Relaxed surfaces of NaCa3Mn6O16 (Cm)

Miller indices refer to the conventional cell with roughly a = 11.1 Å, b = 5.8 Å, c = 9.8 Å, beta = 109.5°. A slab's termination, or an adsorbate's site, needn't be the most stable one. Unless it was free, the lattice is the bulk crystal's, which may come from another functional.

A (100) slab (6 Ca, 12 Mn, 2 Na and 32 O atoms, net moment 22 μB), relaxed in r2SCAN with the first 20 atoms held:
52
Lattice="5.7924 0 0 0 9.8088 0 0 0 24.9795" pbc="T T F"
O 2.896 3.884 10.849
O 1.6 1.506 10.868
O 4.192 1.506 10.868
O 0 3.611 10.938
O 1.605 6.41 10.921
O 4.187 6.41 10.921
O 0 8.568 10.946
O 2.896 8.802 10.887
Ca 0 0.691 12.25
Ca 0 5.491 12.222
Na 2.896 2.453 12.73
Ca 2.896 7.345 12.741
O 2.896 4.342 14.028
O 1.294 1.538 14.071
O 4.499 1.538 14.071
O 0 4.057 14.078
O 1.289 6.448 14.05
O 4.503 6.448 14.05
O 0 8.985 14.096
O 2.896 9.209 14.056
Na 0 0.589 7.799
Ca 0 5.452 7.852
O 0 2.556 8.752
O 0 7.404 8.789
O 2.896 2.214 8.869
O 1.617 4.625 8.879
O 4.176 4.625 8.879
O 2.896 7.128 8.899
O 1.633 9.493 8.879
O 4.16 9.493 8.879
Mn 1.406 3.05 9.849
Mn 4.386 3.05 9.849
Mn 2.896 0.636 9.875
Mn 2.896 5.51 9.896
Mn 1.414 7.991 9.867
Mn 4.378 7.991 9.867
Mn 0 2.411 15.067
Mn 1.485 4.872 15.087
Mn 4.307 4.872 15.087
Mn 0 7.333 15.085
Mn 1.48 9.802 15.109
Mn 4.312 9.802 15.109
O 0 0.843 16.101
O 1.269 3.351 16.087
O 4.523 3.351 16.087
O 0 5.741 16.079
O 1.272 8.239 16.096
O 4.52 8.239 16.096
O 2.896 0.51 16.243
O 2.896 5.405 16.223
Ca 2.896 2.498 17.068
Ca 2.896 7.389 17.076

A (110) slab (9 Ca, 18 Mn, 3 Na and 48 O atoms, net moment 33 μB), relaxed in r2SCAN with the first 26 atoms held:
78
Lattice="6.2497 0 0 -2.9049 9.3688 0 0 0 29.1953" pbc="T T F"
O 4.51 4.012 12.575
O 3.081 8.648 12.579
O 2.298 2.293 12.957
O 0.863 6.989 12.964
Ca -0.11 2.548 13.198
Ca -1.509 7.141 13.211
Mn 2.8 4.096 13.269
Mn 1.372 8.739 13.275
O 3.087 5.775 13.94
O 4.581 1.104 13.97
O 1.015 4.399 14.098
O -0.415 9.066 14.107
Mn 2.84 1.521 14.592
Mn 1.372 6.201 14.584
O 3.175 3.312 15.064
O 1.758 7.993 15.083
O 1.103 1.922 15.213
O -0.336 6.617 15.226
Mn 1.401 3.662 15.907
Mn -0.026 8.305 15.914
Ca 5.78 0.496 15.983
Na 4.322 5.165 15.977
O 3.385 0.733 16.228
O 1.886 5.402 16.207
O -0.284 3.698 16.607
O -1.724 8.425 16.62
O 2.45 0.15 7.676
O 1.017 4.84 7.676
O 3.577 7.91 7.833
O 5.08 3.236 7.854
Ca 2.729 3.338 8.121
Ca 1.239 8.002 8.164
Mn 0.914 0.126 8.361
Mn -0.495 4.826 8.378
O -0.473 6.619 8.765
O 1.055 1.948 8.851
O 5.218 0.532 9.037
O 3.757 5.206 9.028
Mn -0.688 2.306 9.503
Mn 4.072 6.981 9.484
O -0.303 4.122 10.036
O -1.764 8.809 10.037
O 3.821 2.739 10.092
O 2.36 7.445 10.108
Mn 4.085 4.486 10.846
Ca 2.257 1.372 10.944
Mn 2.651 9.131 10.851
Na 0.808 6.028 10.95
O -0.154 1.571 11.135
O -1.657 6.251 11.104
O 2.405 4.522 11.514
O 0.966 9.257 11.532
O 1.815 3.193 17.683
O 0.391 7.826 17.673
O -0.404 1.462 18.04
O -1.851 6.151 18.067
Ca 3.417 1.682 18.221
Mn 0.116 3.27 18.33
Ca 1.995 6.26 18.252
Mn -1.309 7.919 18.34
O 1.868 0.293 19.084
O 0.368 4.953 19.075
O 3.083 8.252 19.131
O 4.501 3.585 19.166
Mn 0.11 0.733 19.669
Mn -1.335 5.432 19.672
O 0.394 2.475 20.179
O -0.979 7.189 20.151
O 4.633 1.057 20.276
O 3.209 5.803 20.379
Mn 4.756 2.907 20.836
Mn 3.268 7.587 20.819
Na 1.557 4.306 21.104
Ca 0.031 9.109 21.071
O -0.867 4.423 21.33
O -2.299 9.169 21.322
O 1.76 7.636 21.493
O 3.312 2.673 21.561

A (001) slab (6 Ca, 12 Mn, 2 Na and 32 O atoms, net moment 24.1 μB), relaxed in r2SCAN with the first 26 atoms held:
52
Lattice="5.7924 0 0 -2.8962 5.5382 0 0 0 32.4483" pbc="T T F"
Ca 0 2.499 12.148
O 1.291 0.471 12.421
O 4.501 0.471 12.421
Mn 2.896 4.719 12.934
O -1.607 3.433 13.431
O 1.607 3.433 13.431
Ca 2.896 1.39 13.722
O 2.896 5.097 14.778
O 0 5.09 15.065
Mn -1.387 3.885 15.26
Mn 1.387 3.885 15.26
O 0 2.709 15.408
O 2.896 2.66 15.694
Na 0 0.854 16.755
O -1.6 4.32 17.026
O 1.6 4.32 17.026
Mn 2.896 3.063 17.551
O 1.603 1.812 18.065
O 4.19 1.812 18.065
Ca 0 5.35 18.255
O 2.896 3.498 19.4
O 0 3.477 19.64
Mn 1.388 2.274 19.843
Mn 4.405 2.274 19.843
O 0 1.084 20.075
O 2.896 1.046 20.3
Na 0 4.202 7.586
O 1.138 2.167 7.759
O 4.654 2.167 7.759
Mn 0 0.937 8.429
O -1.607 5.164 8.768
O 1.607 5.164 8.768
Ca 2.896 3.096 8.989
O 0 1.249 10.203
O 2.896 1.232 10.391
Mn 1.515 0.008 10.603
Mn 4.277 0.008 10.603
O 0 4.351 10.805
O 2.896 4.324 11.032
Ca 2.896 4.734 21.361
O 1.596 2.739 21.69
O 4.196 2.739 21.69
Mn 2.896 1.493 22.168
O 1.602 0.141 22.659
O 4.19 0.141 22.659
Ca 0 3.598 23.114
O 2.896 1.829 24.008
Mn 1.408 0.55 24.389
Mn 4.385 0.55 24.389
O 0 1.77 24.397
O 2.896 4.963 24.714
O 0 5.106 24.941

A (11-1) slab (9 Ca, 18 Mn, 3 Na and 48 O atoms, net moment 33 μB), relaxed in r2SCAN with the first 26 atoms held:
78
Lattice="6.2497 0 0 0.6606 9.926 0 0 0 28.3072" pbc="T T F"
Na 4.322 7.734 12.291
O 5.986 0.938 12.372
O 1.886 8.055 12.368
O 3.175 5.675 12.452
O 4.581 3.217 12.638
Mn 4.277 1.372 12.925
Mn 2.84 3.894 12.959
Mn 1.401 6.406 12.998
O 1.103 4.555 13.288
O 2.49 2.077 13.473
O 4.429 9.634 13.55
O 5.966 6.793 13.581
Ca 2.057 9.891 13.685
Ca 5.78 3.722 14.678
O 1.826 6.875 14.734
O 3.385 4.05 14.769
O 4.663 1.652 14.859
O 6.653 9.088 15.009
Mn 6.365 7.302 15.288
Mn 4.938 9.783 15.345
Mn 2.879 2.345 15.415
O 2.569 0.542 15.685
O 4.581 7.985 15.847
O 5.863 5.592 15.94
O 1.181 2.809 15.962
Ca 3.455 5.934 16.017
O 4.742 5.884 7.491
Na 0.947 5.749 7.586
O 3.022 9.076 7.728
O 0.987 1.326 7.81
O 3.996 2.851 8.194
O 6.15 3.872 8.223
Mn 1.54 9.476 8.311
Mn 5.715 2.139 8.372
Mn 4.383 4.594 8.469
O 0.855 7.843 8.644
O 5.171 0.291 8.728
O 2.609 4.932 8.81
Ca 4.762 8.023 8.822
Ca 2.403 1.994 9.645
O 6.184 2.134 10.087
O 4.607 5.061 10.118
O 1.799 9.727 10.094
O 3.101 7.249 10.182
Mn 5.535 0.439 10.649
Mn 2.814 5.452 10.559
Mn 1.396 7.899 10.585
O 5.91 8.556 10.857
O 1.043 6.11 11.027
O 3.861 0.971 11.14
O 2.34 3.71 11.134
Ca 6.245 4.017 11.306
Na 1.517 9.68 16.957
O 4.748 0.004 17.186
O 3.291 2.795 17.197
O 6.706 7.559 17.302
O 1.886 5.115 17.457
Mn 1.591 3.272 17.683
Mn 6.378 5.777 17.735
Mn 4.953 8.238 17.726
O 4.62 6.392 18.082
O 0.965 1.585 18.239
O 6.009 3.938 18.237
O 3.144 8.678 18.178
Ca 4.749 1.711 18.646
O 5.137 8.671 19.522
O 1.943 3.421 19.63
Ca 3.091 5.549 19.568
O 0.697 5.891 19.637
Mn 3.328 9.073 19.813
Mn 1.378 1.611 19.947
Mn 6.285 4.156 20.037
O 3.111 0.842 20.112
O 1.607 9.777 20.198
O 6.083 2.364 20.501
Ca 0.573 7.869 20.64
O 4.85 4.685 20.73
O 2.956 7.715 20.767
